Relaxed surfaces of Mo2GeB2 (P4/mbm)

Miller indices refer to the conventional cell with roughly a = 5.9 Å, c = 3.2 Å. A slab's termination, or an adsorbate's site, needn't be the most stable one. Unless it was free, the lattice is the bulk crystal's, which may come from another functional.

A (110) slab with C added as an adsorbate (24 B, 1 C, 12 Ge and 24 Mo atoms), relaxed in r2SCAN with the first 34 atoms held:
61
Lattice="6.3898 0 0 0 8.2781 0 0 0 26.9971" pbc="T T F"
Ge 1.597 0.102 6.114
Ge 4.792 4.037 6.114
Mo 0 2.07 6.819
Mo 3.195 2.07 6.819
B 4.792 6.139 7.323
B 1.597 6.278 7.323
B 4.792 1.135 7.963
B 1.597 3.004 7.963
Mo 0.074 4.76 8.07
Mo 3.12 4.76 8.07
Mo 3.269 7.657 8.07
Mo 6.315 7.657 8.07
B 1.597 1.193 8.163
B 4.792 2.946 8.163
B 4.792 6.111 9.058
B 1.597 6.306 9.058
Mo 0 2.07 9.631
Mo 3.195 2.07 9.631
Ge 1.597 0.021 10.161
Ge 4.792 0.007 10.154
Ge 1.597 4.133 10.154
Ge 4.792 4.118 10.161
Mo 0 6.209 10.766
Mo 3.195 6.209 10.766
B 4.792 2.03 11.362
B 1.597 2.109 11.362
Mo 0.015 0.571 12.249
Mo 3.179 0.571 12.249
Mo 3.21 3.568 12.249
Mo 6.374 3.568 12.249
B 1.597 5.318 12.249
B 4.792 5.318 12.249
B 1.597 7.099 12.249
B 4.792 7.099 12.249
B 1.597 2.099 13.127
B 4.792 2.068 13.124
Mo 0.012 6.211 13.759
Mo 3.183 6.211 13.759
Ge 1.597 0.037 14.318
Ge 4.792 0.015 14.321
Ge 1.597 4.176 14.299
Ge 4.792 4.182 14.385
Mo 3.237 2.111 14.86
Mo 6.347 2.111 14.86
B 4.792 6.198 15.477
B 1.597 6.34 15.472
B 1.597 2.94 16.209
B 1.597 1.152 16.282
Mo 3.293 7.73 16.406
Mo 6.292 7.73 16.406
B 4.792 1.233 16.492
B 4.792 3.018 16.452
Mo 0.102 4.829 16.498
Mo 3.093 4.829 16.498
B 4.792 6.181 17.233
B 1.597 6.447 17.203
Mo 0.098 2.183 17.68
Mo 3.097 2.183 17.68
C 1.597 3.639 17.672
Ge 1.597 0.101 18.397
Ge 4.792 4.224 18.538

A (110) slab with O added as an adsorbate (24 B, 12 Ge, 24 Mo and 1 O atoms), relaxed in r2SCAN with the first 34 atoms held:
61
Lattice="6.3898 0 0 0 8.2781 0 0 0 26.9971" pbc="T T F"
Ge 1.597 0.102 6.114
Ge 4.792 4.037 6.114
Mo 0 2.07 6.819
Mo 3.195 2.07 6.819
B 4.792 6.139 7.323
B 1.597 6.278 7.323
B 4.792 1.135 7.963
B 1.597 3.004 7.963
Mo 0.074 4.76 8.07
Mo 3.12 4.76 8.07
Mo 3.269 7.657 8.07
Mo 6.315 7.657 8.07
B 1.597 1.193 8.163
B 4.792 2.946 8.163
B 4.792 6.111 9.058
B 1.597 6.306 9.058
Mo 0 2.07 9.631
Mo 3.195 2.07 9.631
Ge 1.597 0.021 10.161
Ge 4.792 0.007 10.154
Ge 1.597 4.133 10.154
Ge 4.792 4.118 10.161
Mo 0 6.209 10.766
Mo 3.195 6.209 10.766
B 4.792 2.03 11.362
B 1.597 2.109 11.362
Mo 0.015 0.571 12.249
Mo 3.179 0.571 12.249
Mo 3.21 3.568 12.249
Mo 6.374 3.568 12.249
B 1.597 5.318 12.249
B 4.792 5.318 12.249
B 1.597 7.099 12.249
B 4.792 7.099 12.249
B 4.792 2.009 13.136
B 1.597 2.06 13.142
Mo 0.015 6.214 13.733
Mo 3.18 6.214 13.733
Ge 1.597 3.981 14.344
Ge 4.792 4.055 14.288
Ge 1.597 8.211 14.397
Ge 4.792 8.205 14.39
Mo 3.228 1.921 14.876
Mo 6.357 1.921 14.876
B 4.792 6.148 15.469
B 1.597 6.187 15.49
B 1.597 1.053 16.34
Mo 0.001 4.637 16.29
Mo 3.194 4.637 16.29
B 4.792 2.788 16.399
Mo 3.259 7.579 16.526
Mo 6.326 7.579 16.526
B 4.792 1.053 16.748
B 1.597 5.962 17.21
B 4.792 6.01 17.216
Mo 0.233 2.146 17.66
Mo 2.962 2.146 17.66
B 1.597 4.159 17.812
Ge 4.792 4.103 18.377
Ge 1.597 8.187 18.416
O 1.597 3.33 18.897

A (110) slab with O added as an adsorbate (24 B, 12 Ge, 24 Mo and 1 O atoms), relaxed in r2SCAN with the first 34 atoms held:
61
Lattice="6.3898 0 0 0 8.2781 0 0 0 26.9971" pbc="T T F"
Ge 1.597 0.102 6.114
Ge 4.792 4.037 6.114
Mo 0 2.07 6.819
Mo 3.195 2.07 6.819
B 4.792 6.139 7.323
B 1.597 6.278 7.323
B 4.792 1.135 7.963
B 1.597 3.004 7.963
Mo 0.074 4.76 8.07
Mo 3.12 4.76 8.07
Mo 3.269 7.657 8.07
Mo 6.315 7.657 8.07
B 1.597 1.193 8.163
B 4.792 2.946 8.163
B 4.792 6.111 9.058
B 1.597 6.306 9.058
Mo 0 2.07 9.631
Mo 3.195 2.07 9.631
Ge 1.597 0.021 10.161
Ge 4.792 0.007 10.154
Ge 1.597 4.133 10.154
Ge 4.792 4.118 10.161
Mo 0 6.209 10.766
Mo 3.195 6.209 10.766
B 4.792 2.03 11.362
B 1.597 2.109 11.362
Mo 0.015 0.571 12.249
Mo 3.179 0.571 12.249
Mo 3.21 3.568 12.249
Mo 6.374 3.568 12.249
B 1.597 5.318 12.249
B 4.792 5.318 12.249
B 1.597 7.099 12.249
B 4.792 7.099 12.249
B 4.792 2.007 13.138
B 1.598 2.068 13.128
Mo 0.007 6.198 13.723
Mo 3.188 6.198 13.723
Ge 4.793 4.03 14.319
Ge 1.598 4.059 14.29
Ge 1.597 8.207 14.367
Ge 4.793 8.198 14.397
Mo 3.206 1.918 14.883
Mo 6.38 1.919 14.882
B 4.793 6.041 15.438
B 1.598 6.187 15.425
B 1.597 2.847 16.311
Mo 0.029 4.595 16.332
Mo 3.168 4.594 16.331
B 1.598 0.992 16.369
B 4.793 2.718 16.4
Mo 3.278 7.547 16.485
Mo 6.307 7.548 16.484
B 4.792 0.948 16.854
B 1.598 6.041 17.116
B 4.793 5.971 17.188
Mo 0.184 2.01 17.756
Mo 3.01 2.011 17.756
Ge 4.792 3.948 18.332
Ge 1.592 7.529 18.598
O 1.598 2.196 19.067

A (110) slab with O added as an adsorbate (24 B, 12 Ge, 24 Mo and 1 O atoms), relaxed in r2SCAN with the first 34 atoms held:
61
Lattice="6.3898 0 0 0 8.2781 0 0 0 26.9971" pbc="T T F"
Ge 1.597 0.102 6.114
Ge 4.792 4.037 6.114
Mo 0 2.07 6.819
Mo 3.195 2.07 6.819
B 4.792 6.139 7.323
B 1.597 6.278 7.323
B 4.792 1.135 7.963
B 1.597 3.004 7.963
Mo 0.074 4.76 8.07
Mo 3.12 4.76 8.07
Mo 3.269 7.657 8.07
Mo 6.315 7.657 8.07
B 1.597 1.193 8.163
B 4.792 2.946 8.163
B 4.792 6.111 9.058
B 1.597 6.306 9.058
Mo 0 2.07 9.631
Mo 3.195 2.07 9.631
Ge 1.597 0.021 10.161
Ge 4.792 0.007 10.154
Ge 1.597 4.133 10.154
Ge 4.792 4.118 10.161
Mo 0 6.209 10.766
Mo 3.195 6.209 10.766
B 4.792 2.03 11.362
B 1.597 2.109 11.362
Mo 0.015 0.571 12.249
Mo 3.179 0.571 12.249
Mo 3.21 3.568 12.249
Mo 6.374 3.568 12.249
B 1.597 5.318 12.249
B 4.792 5.318 12.249
B 1.597 7.099 12.249
B 4.792 7.099 12.249
B 4.779 2.027 13.136
B 1.611 2.112 13.136
Mo 0 6.209 13.725
Mo 3.195 6.209 13.714
Ge 1.587 0.04 14.337
Ge 4.812 0.02 14.328
Ge 1.578 4.119 14.328
Ge 4.803 4.099 14.337
Mo 0 2.07 14.914
Mo 3.195 2.07 14.857
B 4.799 6.069 15.416
B 1.591 6.348 15.416
B 1.606 1.205 16.392
B 4.783 2.934 16.392
Mo 0.074 4.745 16.43
Mo 3.078 4.757 16.374
Mo 3.312 7.66 16.374
Mo 6.316 7.672 16.43
B 4.814 1.15 16.578
B 1.576 2.989 16.578
B 4.781 6.137 17.149
B 1.608 6.28 17.149
Mo 3.195 2.07 17.708
Mo 0 2.07 17.928
Ge 4.681 4.2 18.367
Ge 1.709 8.217 18.367
O 0 2.07 19.644

A (110) slab (24 B, 12 Ge and 24 Mo atoms), relaxed in r2SCAN with the first 34 atoms held:
60
Lattice="6.3898 0 0 0 8.2781 0 0 0 26.9971" pbc="T T F"
Ge 1.597 0.102 6.114
Ge 4.792 4.037 6.114
Mo 0 2.07 6.819
Mo 3.195 2.07 6.819
B 4.792 6.139 7.323
B 1.597 6.278 7.323
B 4.792 1.135 7.963
B 1.597 3.004 7.963
Mo 0.074 4.76 8.07
Mo 3.12 4.76 8.07
Mo 3.269 7.657 8.07
Mo 6.315 7.657 8.07
B 1.597 1.193 8.163
B 4.792 2.946 8.163
B 4.792 6.111 9.058
B 1.597 6.306 9.058
Mo 0 2.07 9.631
Mo 3.195 2.07 9.631
Ge 1.597 0.021 10.161
Ge 4.792 0.007 10.154
Ge 1.597 4.133 10.154
Ge 4.792 4.118 10.161
Mo 0 6.209 10.766
Mo 3.195 6.209 10.766
B 4.792 2.03 11.362
B 1.597 2.109 11.362
Mo 0.015 0.571 12.249
Mo 3.179 0.571 12.249
Mo 3.21 3.568 12.249
Mo 6.374 3.568 12.249
B 1.597 5.318 12.249
B 4.792 5.318 12.249
B 1.597 7.099 12.249
B 4.792 7.099 12.249
B 4.792 2.038 13.125
B 1.597 2.101 13.131
Mo 0.001 6.221 13.731
Mo 3.193 6.221 13.731
Ge 4.792 0.015 14.341
Ge 4.792 4.153 14.338
Ge 1.597 0.037 14.358
Ge 1.597 4.105 14.379
Mo 3.211 2.07 14.858
Mo 6.373 2.07 14.858
B 1.597 6.303 15.441
B 4.792 6.251 15.462
B 1.597 1.244 16.307
B 4.792 2.993 16.33
B 4.792 1.174 16.449
Mo 0.073 4.79 16.404
Mo 3.122 4.79 16.404
Mo 3.242 7.678 16.451
Mo 6.343 7.678 16.451
B 4.792 6.13 17.207
B 1.597 6.327 17.17
B 1.597 3.563 17.438
Mo 0.018 2.144 17.662
Mo 3.177 2.144 17.662
Ge 1.597 0.202 18.385
Ge 4.792 4.181 18.426

A (201) slab (16 B, 8 Ge and 16 Mo atoms), relaxed in r2SCAN:
40
Lattice="5.8535 0 0 0 8.6656 0 0 0 21.9797" pbc="T T F"
Ge 0.016 3.61 7.383
Ge 2.91 7.943 7.383
B 3.598 3.924 7.451
B 5.183 8.257 7.451
Mo 4.066 1.661 7.641
Mo 4.714 5.994 7.641
B 2.239 3.092 8.039
B 0.688 7.425 8.039
Mo 0.908 1.066 8.114
Mo 2.019 5.399 8.114
B 5.208 1.994 9.514
B 3.572 6.327 9.514
Mo 3.977 3.972 9.694
Mo 4.804 8.305 9.694
Ge 2.899 1.58 9.888
Ge 0.028 5.912 9.888
Mo 1.02 3.482 10.205
Mo 1.907 7.815 10.205
B 0.627 1.123 10.36
B 2.3 5.456 10.36
B 3.553 0.013 11.619
B 5.227 4.346 11.619
Mo 4.834 1.987 11.775
Mo 3.947 6.32 11.775
Ge 2.955 3.89 12.092
Ge 5.826 8.223 12.092
Mo 1.877 1.498 12.286
Mo 1.05 5.83 12.286
B 0.645 3.475 12.466
B 2.281 7.808 12.466
Mo 3.834 0.07 13.866
B 3.615 2.378 13.941
Mo 4.946 4.403 13.866
B 5.166 6.71 13.941
Mo 1.787 3.808 14.338
Mo 1.139 8.141 14.338
B 2.256 1.546 14.529
B 0.671 5.878 14.529
Ge 5.837 1.859 14.596
Ge 2.943 6.192 14.596

A (201) slab with C added as an adsorbate (32 B, 1 C, 16 Ge and 32 Mo atoms), relaxed in r2SCAN with the first 40 atoms held:
81
Lattice="5.8535 8.6656 0 -5.8535 8.6656 0 0 0 21.9797" pbc="T T F"
Ge 0.016 3.61 6.133
Ge -2.943 7.943 6.133
Ge 2.91 7.943 6.133
Ge 0.016 12.276 6.133
B -2.256 3.924 6.201
B -0.671 8.257 6.201
B 5.183 8.257 6.201
B -2.256 12.59 6.201
Mo -1.139 5.994 6.391
Mo -1.787 10.327 6.391
Mo 4.066 10.327 6.391
Mo -1.139 14.66 6.391
B 0.688 7.425 6.789
B -3.615 11.757 6.789
B 2.239 11.757 6.789
B 0.688 16.09 6.789
Mo 2.019 5.399 6.864
Mo -4.946 9.732 6.864
Mo 0.908 9.732 6.864
Mo 2.019 14.065 6.864
B -0.645 1.994 8.264
B -2.281 6.327 8.264
B 3.572 6.327 8.264
B -0.645 10.66 8.264
Mo -1.877 3.972 8.444
Mo -1.05 8.305 8.444
Mo 4.804 8.305 8.444
Mo -1.877 12.638 8.444
Ge 0.028 5.912 8.638
Ge -2.955 10.245 8.638
Ge 2.899 10.245 8.638
Ge 0.028 14.578 8.638
Mo 1.02 3.482 8.955
Mo -3.947 7.815 8.955
Mo 1.907 7.815 8.955
Mo 1.02 12.148 8.955
B 0.627 1.123 9.11
B -3.553 5.456 9.11
B 2.3 5.456 9.11
B 0.627 9.789 9.11
B -0.6 4.354 10.394
B -2.302 8.682 10.372
B 3.568 8.691 10.356
B -0.644 13.002 10.377
Mo -1.017 2.02 10.515
Mo -1.895 6.306 10.53
Mo 3.957 6.33 10.52
Mo -1.025 10.654 10.511
Ge -0.005 8.22 10.84
Ge -2.91 12.539 10.804
Ge 2.923 12.566 10.831
Ge 0.006 16.895 10.822
Mo -3.983 10.152 11.047
Mo 1.885 10.165 11.029
Mo 1.04 14.465 11.04
Mo 1.088 5.796 11.091
B -3.576 7.802 11.218
B 2.314 7.814 11.241
B 0.608 12.117 11.238
B 0.623 3.469 11.293
B -0.67 6.755 12.504
Mo -2 8.736 12.604
Mo 3.952 8.799 12.562
B 3.554 11.105 12.628
Mo -1.024 13.067 12.598
B -0.634 15.389 12.644
Mo -0.94 4.404 12.725
B -2.187 10.989 12.916
Mo 1.794 3.75 13.139
Mo -4.667 8.087 13.1
Mo 1.164 8.154 13.095
Mo 1.747 12.441 13.101
Ge 0.063 1.772 13.229
Ge 3.012 6.313 13.213
Ge -2.932 6.15 13.346
B 2.298 10.148 13.26
B -3.579 10.153 13.326
Ge -0.01 10.538 13.325
B 0.644 14.476 13.281
B 0.494 6.075 13.586
C 0.434 4.722 14.211

A (201) slab with O added as an adsorbate (32 B, 16 Ge, 32 Mo and 1 O atoms), relaxed in r2SCAN with the first 40 atoms held:
81
Lattice="5.8535 8.6656 0 -5.8535 8.6656 0 0 0 21.9797" pbc="T T F"
Ge 0.016 3.61 6.133
Ge -2.943 7.943 6.133
Ge 2.91 7.943 6.133
Ge 0.016 12.276 6.133
B -2.256 3.924 6.201
B -0.671 8.257 6.201
B 5.183 8.257 6.201
B -2.256 12.59 6.201
Mo -1.139 5.994 6.391
Mo -1.787 10.327 6.391
Mo 4.066 10.327 6.391
Mo -1.139 14.66 6.391
B 0.688 7.425 6.789
B -3.615 11.757 6.789
B 2.239 11.757 6.789
B 0.688 16.09 6.789
Mo 2.019 5.399 6.864
Mo -4.946 9.732 6.864
Mo 0.908 9.732 6.864
Mo 2.019 14.065 6.864
B -0.645 1.994 8.264
B -2.281 6.327 8.264
B 3.572 6.327 8.264
B -0.645 10.66 8.264
Mo -1.877 3.972 8.444
Mo -1.05 8.305 8.444
Mo 4.804 8.305 8.444
Mo -1.877 12.638 8.444
Ge 0.028 5.912 8.638
Ge -2.955 10.245 8.638
Ge 2.899 10.245 8.638
Ge 0.028 14.578 8.638
Mo 1.02 3.482 8.955
Mo -3.947 7.815 8.955
Mo 1.907 7.815 8.955
Mo 1.02 12.148 8.955
B 0.627 1.123 9.11
B -3.553 5.456 9.11
B 2.3 5.456 9.11
B 0.627 9.789 9.11
B -0.598 4.363 10.376
B -2.31 8.682 10.355
B 3.559 8.68 10.364
B -0.628 13.01 10.365
Mo -1.016 2.016 10.522
Mo -1.897 6.311 10.532
Mo 3.949 6.317 10.52
Mo -1.021 10.653 10.523
Ge -0.01 8.233 10.841
Ge 2.95 12.568 10.839
Ge -0.024 16.893 10.832
Ge -2.9 12.546 10.855
Mo -3.983 10.162 11.031
Mo 1.884 10.173 11.025
Mo 1.052 14.486 11.033
Mo 1.079 5.802 11.093
B 0.646 3.468 11.242
B -3.59 7.812 11.199
B 2.292 7.811 11.234
B 0.64 12.134 11.215
B -0.689 6.755 12.483
Mo -2.053 8.738 12.591
Mo 3.906 8.77 12.587
B 3.587 11.086 12.614
Mo -0.914 13.056 12.602
Mo -0.883 4.398 12.671
B -2.234 11.033 12.66
B -0.675 15.37 12.713
Mo 1.767 3.754 13.131
Mo -4.698 8.129 13.085
Mo 1.151 8.145 13.099
Mo 1.778 12.463 13.09
Ge 3.022 6.252 13.243
Ge -0.024 1.794 13.341
B -3.603 10.23 13.274
B 2.277 10.182 13.251
Ge -0.014 10.534 13.306
B 0.677 14.523 13.285
Ge -2.934 6.168 13.358
B 0.505 6.129 13.583
O 0.441 4.955 14.277

A (201) slab (32 B, 16 Ge and 32 Mo atoms), relaxed in r2SCAN with the first 40 atoms held:
80
Lattice="5.8535 8.6656 0 -5.8535 8.6656 0 0 0 21.9797" pbc="T T F"
Ge 0.016 3.61 6.133
Ge -2.943 7.943 6.133
Ge 2.91 7.943 6.133
Ge 0.016 12.276 6.133
B -2.256 3.924 6.201
B -0.671 8.257 6.201
B 5.183 8.257 6.201
B -2.256 12.59 6.201
Mo -1.139 5.994 6.391
Mo -1.787 10.327 6.391
Mo 4.066 10.327 6.391
Mo -1.139 14.66 6.391
B 0.688 7.425 6.789
B -3.615 11.757 6.789
B 2.239 11.757 6.789
B 0.688 16.09 6.789
Mo 2.019 5.399 6.864
Mo -4.946 9.732 6.864
Mo 0.908 9.732 6.864
Mo 2.019 14.065 6.864
B -0.645 1.994 8.264
B -2.281 6.327 8.264
B 3.572 6.327 8.264
B -0.645 10.66 8.264
Mo -1.877 3.972 8.444
Mo -1.05 8.305 8.444
Mo 4.804 8.305 8.444
Mo -1.877 12.638 8.444
Ge 0.028 5.912 8.638
Ge -2.955 10.245 8.638
Ge 2.899 10.245 8.638
Ge 0.028 14.578 8.638
Mo 1.02 3.482 8.955
Mo -3.947 7.815 8.955
Mo 1.907 7.815 8.955
Mo 1.02 12.148 8.955
B 0.627 1.123 9.11
B -3.553 5.456 9.11
B 2.3 5.456 9.11
B 0.627 9.789 9.11
B -0.623 4.347 10.368
B -2.302 8.679 10.37
B 3.552 8.679 10.369
B -0.625 13.012 10.369
Mo -1.023 1.986 10.525
Mo -1.903 6.316 10.525
Mo 3.949 6.319 10.524
Mo -1.024 10.651 10.524
Ge -0.029 8.221 10.846
Ge -2.9 12.555 10.847
Ge 2.954 12.554 10.846
Ge -0.027 16.887 10.847
Mo 1.058 5.825 11.04
Mo -3.982 10.156 11.037
Mo 1.871 10.158 11.037
Mo 1.054 14.489 11.036
B 0.649 3.472 11.211
B -3.571 7.804 11.213
B 2.279 7.805 11.213
B 0.644 12.137 11.215
Mo -0.894 4.392 12.618
Mo -2.029 8.729 12.618
Mo 3.824 8.731 12.617
Mo -0.904 13.067 12.617
B -0.684 6.699 12.674
B -2.246 11.034 12.672
B 3.608 11.036 12.669
B -0.685 15.371 12.672
Mo 1.771 3.792 13.094
Mo -4.701 8.124 13.092
Mo 1.15 8.128 13.091
Mo 1.777 12.461 13.09
B 0.679 5.88 13.286
B -3.607 10.213 13.285
B 2.245 10.214 13.281
B 0.674 14.546 13.283
Ge -0.02 1.835 13.381
Ge -2.904 6.171 13.366
Ge 2.942 6.172 13.378
Ge -0.021 10.51 13.364
